Relaxed structures: P63/mmc MoSe2(0001) on Cmcm YBO3(100)

12 cells of MoSe2(0001) on 2 of YBO3(100), with [11-20] along [010]; the film is strained by +2.5% and −1.5% in the plane and +0.1% along its normal. The learned potential PET-MAD placed the film on the substrate, for up to three pairs of terminations. DFT then relaxed up to 6 Å on each side of the interface, with the rest of the substrate held and the rest of the film rigid, and the same atoms of each slab alone.

The interface (48 B, 48 Mo, 144 O, 96 Se and 48 Y atoms), relaxed in r2SCAN+rVV10:
384
Lattice="6.5191 0 0 0 17.6316 0 0 0 60.48" pbc="T T F"
O 2.041 0.922 6.861
O 2.041 3.487 6.863
O 4.481 5.329 6.86
O 4.48 7.894 6.86
O 2.041 9.738 6.861
O 2.041 12.303 6.863
O 4.481 14.145 6.86
O 4.48 16.709 6.86
Y -0.001 0 7.19
Y 0.003 4.41 7.19
Y -0.001 8.816 7.19
Y 0.003 13.226 7.19
B 1.791 2.205 7.427
B 4.728 6.612 7.424
B 1.791 11.02 7.427
B 4.728 15.427 7.424
O 0.221 2.204 7.602
O 6.301 6.612 7.601
O 0.221 11.02 7.602
O 6.301 15.428 7.601
Y 3.259 0 8.655
Y 3.26 4.408 8.658
Y 3.259 8.816 8.655
Y 3.26 13.224 8.658
O 2.461 2.203 8.804
O 4.06 6.611 8.802
O 2.461 11.019 8.804
O 4.06 15.427 8.802
O 5.298 0.928 8.894
B 5.988 2.205 8.898
O 5.303 3.486 8.895
O 1.223 5.336 8.896
B 0.532 6.613 8.899
O 1.217 7.893 8.897
O 5.298 9.743 8.894
B 5.988 11.021 8.898
O 5.303 12.302 8.895
O 1.223 14.152 8.896
B 0.532 15.428 8.899
O 1.217 16.709 8.897
O 0.357 2.203 10.074
O 6.162 6.61 10.074
O 0.357 11.019 10.074
O 6.162 15.426 10.074
B 1.883 2.203 10.2
B 4.636 6.611 10.2
B 1.883 11.019 10.2
B 4.636 15.427 10.2
Y 0 0 10.82
O 2.224 0.961 10.823
O 2.225 3.446 10.821
Y 0 4.407 10.82
O 4.294 5.369 10.823
O 4.295 7.854 10.822
Y 0 8.815 10.82
O 2.224 9.777 10.823
O 2.225 12.262 10.821
Y 0 13.223 10.82
O 4.294 14.184 10.823
O 4.295 16.67 10.822
O 5.487 0.953 12.521
O 5.487 3.454 12.521
O 1.032 5.361 12.521
O 1.032 7.862 12.521
O 5.487 9.769 12.521
O 5.487 12.27 12.521
O 1.032 14.177 12.521
O 1.032 16.678 12.521
Y 3.26 0 12.578
Y 3.26 4.408 12.578
Y 3.26 8.816 12.578
Y 3.26 13.224 12.578
B 5.127 2.204 13.139
B 1.392 6.612 13.139
B 5.127 11.02 13.139
B 1.392 15.428 13.139
O 3.627 2.204 13.275
O 2.892 6.612 13.275
O 3.627 11.02 13.275
O 2.892 15.428 13.275
Y 0 0 14.505
O 2.052 0.935 14.505
B 2.76 2.204 14.505
O 5.753 2.204 14.505
O 2.052 3.472 14.505
Y 0 4.408 14.505
O 4.467 5.343 14.505
O 0.766 6.612 14.505
B 3.759 6.612 14.505
O 4.467 7.88 14.505
Y 0 8.816 14.505
O 2.052 9.751 14.505
B 2.76 11.02 14.505
O 5.753 11.02 14.505
O 2.052 12.288 14.505
Y 0 13.224 14.505
O 4.467 14.159 14.505
O 0.766 15.428 14.505
B 3.759 15.428 14.505
O 4.467 16.696 14.505
O 3.627 2.204 15.736
O 2.892 6.612 15.736
O 3.627 11.02 15.736
O 2.892 15.428 15.736
B 5.127 2.204 15.871
B 1.392 6.612 15.871
B 5.127 11.02 15.871
B 1.392 15.428 15.871
Y 3.26 0 16.432
Y 3.26 4.408 16.432
Y 3.26 8.816 16.432
Y 3.26 13.224 16.432
O 5.487 0.953 16.489
O 5.487 3.454 16.489
O 1.032 5.361 16.489
O 1.032 7.862 16.489
O 5.487 9.769 16.489
O 5.487 12.27 16.489
O 1.032 14.177 16.489
O 1.032 16.678 16.489
Y 0 0 18.232
O 2.228 0.953 18.175
O 2.228 3.454 18.175
Y 0 4.408 18.232
O 4.291 5.361 18.175
O 4.291 7.862 18.175
Y 0 8.816 18.232
O 2.228 9.769 18.175
O 2.228 12.27 18.175
Y 0 13.224 18.232
O 4.291 14.177 18.175
O 4.291 16.678 18.175
B 1.868 2.204 18.794
B 4.651 6.612 18.794
B 1.868 11.02 18.794
B 4.651 15.428 18.794
O 0.368 2.204 18.929
O 6.152 6.612 18.929
O 0.368 11.02 18.929
O 6.152 15.428 18.929
Y 3.26 0 20.159
O 5.312 0.935 20.159
O 2.494 2.204 20.159
B 6.02 2.204 20.159
O 5.312 3.472 20.159
Y 3.26 4.408 20.159
O 1.207 5.343 20.159
B 0.499 6.612 20.159
O 4.026 6.612 20.159
O 1.207 7.88 20.159
Y 3.26 8.816 20.159
O 5.312 9.751 20.159
O 2.494 11.02 20.159
B 6.02 11.02 20.159
O 5.312 12.288 20.159
Y 3.26 13.224 20.159
O 1.207 14.159 20.159
B 0.499 15.428 20.159
O 4.026 15.428 20.159
O 1.207 16.696 20.159
O 0.368 2.204 21.39
O 6.152 6.612 21.39
O 0.368 11.02 21.39
O 6.152 15.428 21.39
B 1.868 2.204 21.525
B 4.651 6.612 21.525
B 1.868 11.02 21.525
B 4.651 15.428 21.525
Y 0 0 22.086
O 2.228 0.953 22.143
O 2.228 3.454 22.143
Y 0 4.408 22.086
O 4.291 5.361 22.143
O 4.291 7.862 22.143
Y 0 8.816 22.086
O 2.228 9.769 22.143
O 2.228 12.27 22.143
Y 0 13.224 22.086
O 4.291 14.177 22.143
O 4.291 16.678 22.143
O 5.478 0.956 23.836
O 5.48 3.448 23.836
O 1.042 5.367 23.834
O 1.041 7.859 23.837
O 5.484 9.771 23.832
O 5.482 12.266 23.831
O 1.035 14.181 23.836
O 1.035 16.677 23.835
Y 3.259 0 23.852
Y 3.261 4.408 23.854
Y 3.261 8.815 23.851
Y 3.26 13.224 23.852
B 5.141 2.202 24.457
B 1.38 6.612 24.456
B 5.145 11.017 24.45
B 1.375 15.431 24.453
O 3.613 2.201 24.593
O 2.909 6.614 24.589
O 3.62 11.017 24.584
O 2.898 15.43 24.586
O 2.04 0.933 25.798
B 2.739 2.21 25.782
O 5.728 2.2 25.841
O 2.052 3.488 25.789
O 4.472 5.331 25.787
O 0.795 6.612 25.842
B 3.784 6.608 25.778
O 4.481 7.887 25.794
O 2.058 9.736 25.788
B 2.748 11.015 25.775
O 5.738 11.019 25.831
O 2.053 12.289 25.785
O 4.467 14.154 25.781
O 0.785 15.432 25.837
B 3.774 15.429 25.775
O 4.465 16.707 25.787
Y 0 13.225 25.946
Y 0.002 4.407 25.968
Y 0.013 8.816 25.972
Y 6.51 17.63 25.974
O 3.526 11.01 27.049
O 3.512 2.214 27.062
O 3.011 6.608 27.055
O 2.996 15.429 27.052
B 5.07 2.212 27.22
B 1.454 6.604 27.22
B 5.082 11.027 27.207
B 1.442 15.419 27.213
Y 3.238 0.003 27.52
Y 3.261 4.412 27.536
Y 3.284 8.811 27.523
Y 3.26 13.22 27.524
O 5.328 0.932 27.795
O 5.357 3.494 27.776
O 1.179 5.323 27.784
O 1.192 7.879 27.795
O 5.373 9.761 27.791
O 5.335 12.32 27.76
O 1.179 14.125 27.762
O 1.16 16.689 27.8
Se 0.997 3.022 30.54
Se 5.888 5.966 30.529
Se 2.639 0.096 30.603
Se 5.921 0.072 30.572
Se 4.237 3.021 30.573
Se 2.636 5.968 30.558
Se 0.987 8.934 30.569
Se 4.232 8.903 30.575
Se 5.914 11.843 30.578
Se 2.627 11.862 30.57
Se 0.988 14.805 30.592
Se 4.271 14.776 30.568
Mo 5.89 2.029 32.202
Mo 2.62 2.052 32.233
Mo 0.991 4.972 32.186
Mo 4.268 4.979 32.212
Mo 2.606 7.915 32.221
Mo 5.887 7.907 32.196
Mo 0.996 10.854 32.238
Mo 4.272 10.863 32.213
Mo 2.622 13.809 32.228
Mo 5.901 13.78 32.233
Mo 1.001 16.724 32.249
Mo 4.287 16.735 32.23
Se 2.647 0.098 33.878
Se 5.897 0.105 33.885
Se 0.984 3.043 33.858
Se 4.265 3.035 33.864
Se 2.621 5.958 33.852
Se 5.895 5.971 33.851
Se 0.983 8.899 33.874
Se 4.254 8.902 33.852
Se 5.889 11.839 33.887
Se 2.64 11.851 33.868
Se 1.001 14.78 33.896
Se 4.266 14.786 33.872
Se 2.628 2.031 37.068
Se 5.887 2.031 37.068
Se 0.998 4.969 37.068
Se 4.258 4.969 37.068
Se 2.628 7.908 37.068
Se 5.887 7.908 37.068
Se 0.998 10.846 37.068
Se 4.258 10.846 37.068
Se 2.628 13.785 37.068
Se 5.887 13.785 37.068
Se 0.998 16.724 37.068
Se 4.258 16.724 37.068
Mo 2.628 0.086 38.722
Mo 5.887 0.086 38.722
Mo 0.998 3.025 38.722
Mo 4.258 3.025 38.722
Mo 2.628 5.963 38.722
Mo 5.887 5.963 38.722
Mo 0.998 8.902 38.722
Mo 4.258 8.902 38.722
Mo 2.628 11.84 38.722
Mo 5.887 11.84 38.722
Mo 0.998 14.779 38.722
Mo 4.258 14.779 38.722
Se 2.628 2.03 40.377
Se 5.888 2.03 40.377
Se 0.998 4.969 40.377
Se 4.258 4.969 40.377
Se 2.628 7.907 40.377
Se 5.888 7.907 40.377
Se 0.998 10.846 40.377
Se 4.258 10.846 40.377
Se 2.628 13.785 40.377
Se 5.888 13.785 40.377
Se 0.998 16.723 40.377
Se 4.258 16.723 40.377
Se 2.625 0.088 43.634
Se 5.884 0.088 43.634
Se 0.995 3.026 43.634
Se 4.255 3.026 43.634
Se 2.625 5.965 43.634
Se 5.884 5.965 43.634
Se 0.995 8.903 43.634
Se 4.255 8.903 43.634
Se 2.625 11.842 43.634
Se 5.884 11.842 43.634
Se 0.995 14.781 43.634
Se 4.255 14.781 43.634
Mo 2.625 2.032 45.289
Mo 5.884 2.032 45.289
Mo 0.995 4.971 45.289
Mo 4.255 4.971 45.289
Mo 2.625 7.909 45.289
Mo 5.884 7.909 45.289
Mo 0.995 10.848 45.289
Mo 4.255 10.848 45.289
Mo 2.625 13.787 45.289
Mo 5.884 13.787 45.289
Mo 0.995 16.725 45.289
Mo 4.255 16.725 45.289
Se 2.625 0.087 46.944
Se 5.885 0.087 46.944
Se 0.995 3.026 46.944
Se 4.255 3.026 46.944
Se 2.625 5.965 46.944
Se 5.885 5.965 46.944
Se 0.995 8.903 46.944
Se 4.255 8.903 46.944
Se 2.625 11.842 46.944
Se 5.885 11.842 46.944
Se 0.995 14.78 46.944
Se 4.255 14.78 46.944
Se 2.626 2.003 50.224
Se 5.886 2.003 50.224
Se 0.996 4.942 50.224
Se 4.256 4.942 50.224
Se 2.626 7.881 50.224
Se 5.886 7.881 50.224
Se 0.996 10.819 50.224
Se 4.256 10.819 50.224
Se 2.626 13.758 50.224
Se 5.886 13.758 50.224
Se 0.996 16.697 50.224
Se 4.256 16.697 50.224
Mo 2.627 0.06 51.868
Mo 5.886 0.06 51.868
Mo 0.997 2.999 51.868
Mo 4.256 2.999 51.868
Mo 2.627 5.937 51.868
Mo 5.886 5.937 51.868
Mo 0.997 8.876 51.868
Mo 4.256 8.876 51.868
Mo 2.627 11.814 51.868
Mo 5.886 11.814 51.868
Mo 0.997 14.753 51.868
Mo 4.256 14.753 51.868
Se 2.628 2.004 53.518
Se 5.888 2.004 53.518
Se 0.999 4.943 53.518
Se 4.258 4.943 53.518
Se 2.628 7.881 53.518
Se 5.888 7.881 53.518
Se 0.999 10.82 53.518
Se 4.258 10.82 53.518
Se 2.628 13.759 53.518
Se 5.888 13.759 53.518
Se 0.999 16.697 53.518
Se 4.258 16.697 53.518

The strained slab of P63/mmc MoSe2(0001) alone (48 Mo and 96 Se atoms), relaxed in r2SCAN+rVV10:
144
Lattice="6.5191 0 0 0 17.6316 0 0 0 38.4" pbc="T T F"
Se 2.63 0.093 7.701
Se 5.889 0.093 7.701
Se 1 3.032 7.701
Se 4.26 3.032 7.701
Se 2.63 5.97 7.701
Se 5.89 5.97 7.701
Se 1.001 8.908 7.701
Se 4.26 8.908 7.701
Se 2.63 11.847 7.701
Se 5.89 11.847 7.701
Se 1 14.786 7.701
Se 4.26 14.786 7.701
Mo 2.63 2.039 9.351
Mo 5.889 2.039 9.351
Mo 1 4.978 9.351
Mo 4.26 4.978 9.351
Mo 2.63 7.916 9.351
Mo 5.89 7.916 9.351
Mo 1.001 10.854 9.351
Mo 4.26 10.854 9.351
Mo 2.63 13.793 9.351
Mo 5.89 13.793 9.351
Mo 1 16.732 9.351
Mo 4.26 16.732 9.351
Se 2.63 0.093 11.002
Se 5.889 0.093 11.002
Se 1 3.032 11.002
Se 4.26 3.032 11.002
Se 2.631 5.97 11.002
Se 5.89 5.97 11.002
Se 1.001 8.908 11.002
Se 4.26 8.908 11.002
Se 2.631 11.847 11.002
Se 5.89 11.847 11.002
Se 1 14.786 11.002
Se 4.26 14.786 11.002
Se 2.629 1.994 14.27
Se 5.888 1.994 14.27
Se 0.999 4.933 14.27
Se 4.259 4.933 14.27
Se 2.629 7.871 14.27
Se 5.888 7.871 14.27
Se 0.999 10.81 14.27
Se 4.259 10.81 14.27
Se 2.629 13.748 14.27
Se 5.888 13.748 14.27
Se 0.999 16.687 14.27
Se 4.259 16.687 14.27
Mo 2.629 0.049 15.925
Mo 5.888 0.049 15.925
Mo 0.999 2.988 15.925
Mo 4.258 2.988 15.925
Mo 2.629 5.926 15.925
Mo 5.888 5.926 15.925
Mo 0.999 8.865 15.925
Mo 4.258 8.865 15.925
Mo 2.629 11.804 15.925
Mo 5.888 11.804 15.925
Mo 0.999 14.742 15.925
Mo 4.258 14.742 15.925
Se 2.629 1.994 17.58
Se 5.888 1.994 17.58
Se 0.999 4.932 17.58
Se 4.259 4.932 17.58
Se 2.629 7.871 17.58
Se 5.888 7.871 17.58
Se 0.999 10.809 17.58
Se 4.259 10.809 17.58
Se 2.629 13.748 17.58
Se 5.888 13.748 17.58
Se 0.999 16.687 17.58
Se 4.259 16.687 17.58
Se 2.626 0.051 20.837
Se 5.885 0.051 20.837
Se 0.996 2.99 20.837
Se 4.255 2.99 20.837
Se 2.626 5.928 20.837
Se 5.885 5.928 20.837
Se 0.996 8.867 20.837
Se 4.255 8.867 20.837
Se 2.626 11.805 20.837
Se 5.885 11.805 20.837
Se 0.996 14.744 20.837
Se 4.255 14.744 20.837
Mo 2.626 1.996 22.492
Mo 5.885 1.996 22.492
Mo 0.996 4.934 22.492
Mo 4.255 4.934 22.492
Mo 2.626 7.873 22.492
Mo 5.885 7.873 22.492
Mo 0.996 10.811 22.492
Mo 4.255 10.811 22.492
Mo 2.626 13.75 22.492
Mo 5.885 13.75 22.492
Mo 0.996 16.689 22.492
Mo 4.255 16.689 22.492
Se 2.626 0.051 24.147
Se 5.885 0.051 24.147
Se 0.996 2.989 24.147
Se 4.256 2.989 24.147
Se 2.626 5.928 24.147
Se 5.885 5.928 24.147
Se 0.996 8.867 24.147
Se 4.256 8.867 24.147
Se 2.626 11.805 24.147
Se 5.885 11.805 24.147
Se 0.996 14.744 24.147
Se 4.256 14.744 24.147
Se 2.627 1.967 27.427
Se 5.886 1.967 27.427
Se 0.997 4.905 27.427
Se 4.257 4.905 27.427
Se 2.627 7.844 27.427
Se 5.886 7.844 27.427
Se 0.997 10.783 27.427
Se 4.257 10.783 27.427
Se 2.627 13.721 27.427
Se 5.886 13.721 27.427
Se 0.997 16.66 27.427
Se 4.257 16.66 27.427
Mo 2.628 0.023 29.071
Mo 5.887 0.023 29.071
Mo 0.998 2.962 29.071
Mo 4.257 2.962 29.071
Mo 2.628 5.901 29.071
Mo 5.887 5.901 29.071
Mo 0.998 8.839 29.071
Mo 4.257 8.839 29.071
Mo 2.628 11.778 29.071
Mo 5.887 11.778 29.071
Mo 0.998 14.716 29.071
Mo 4.257 14.716 29.071
Se 2.629 1.968 30.721
Se 5.889 1.968 30.721
Se 1 4.906 30.721
Se 4.259 4.906 30.721
Se 2.629 7.845 30.721
Se 5.889 7.845 30.721
Se 1 10.784 30.721
Se 4.259 10.784 30.721
Se 2.629 13.722 30.721
Se 5.889 13.722 30.721
Se 1 16.661 30.721
Se 4.259 16.661 30.721
